Tetragonal YPd3Ga4 from first principles

The starting structure is a guess, made by putting other elements into a known structure and scaling its cell.

The geometry is from r2SCAN (our DFT code, 500 eV cutoff) under symmetry constraints. Values from the hybrid HSE06 (our DFT code), PBEsol (our DFT code) and the machine-learned potential PET-OMat-S follow a separate relaxation.

Computing times, on virtual CPUs of a shared AMD EPYC server
Method | k-points | One run
r2SCAN (our DFT code) | 10×10×5 | 75 s on 1 CPU
r2SCAN (VASP) | 10×10×5 | not given
PBEsol (our DFT code) | 10×10×5 | 57 s on 1 CPU
r2SCAN+SOC (our DFT code) | 10×10×5 | 72 s on 2 CPUs
r2SCAN-L (VASP) | 10×10×5 | not given
HSE06 (our DFT code) | 8×8×4 | 45 s on 6 CPUs
PET-OMat-S | n/a | under 1 s on 1 CPU
One run is the wall time to compute the 8-atom cell from scratch, at fixed geometry with those k-points, plus any analysis of its bands, orbitals and charges, which differs between methods.

HSE06 tends to make a metal's bands too wide and its moments too large, so a GGA is often nearer to measurement. The density of states is a broadened average over interpolated bands, and can be 20% or more from the value at the Fermi level itself.

The crystal is tetragonal (P4/mmm). Its primitive cell in POSCAR format:
YPd3Ga4
1.0
4.0975 0 0
0 4.0975 0
0 0 8.6212
Ga Y Pd
4 1 3
Direct
0 0.5 0.3235
0 0.5 0.6765
0.5 0 0.3235
0.5 0 0.6765
0 0 0
0 0 0.5
0.5 0.5 0.153
0.5 0.5 0.847

At 0 K, PBEsol finds an imaginary vibration in a supercell of 144 atoms, which may only come from too few k-points.

Property | Method and value
Formation energy (eV/atom) | r2SCAN gives −0.642, HSE06 gives −0.742, PBEsol gives −0.628, PET-OMat-S gives −0.609
Volume per atom (Å³) | r2SCAN gives 18.09, HSE06 gives 18.20, PBEsol gives 17.78, PET-OMat-S gives 18.72
Bulk modulus (GPa) | PBEsol gives 113, PET-OMat-S gives 95
Density of states at E_F (states/eV per atom) | r2SCAN gives 0.46, HSE06 gives 0.41, PBEsol gives 0.47
Highest phonon at Γ (cm⁻¹) | PBEsol gives 222, PET-OMat-S gives 202

It has no band gap in r2SCAN. It has none in HSE06 either.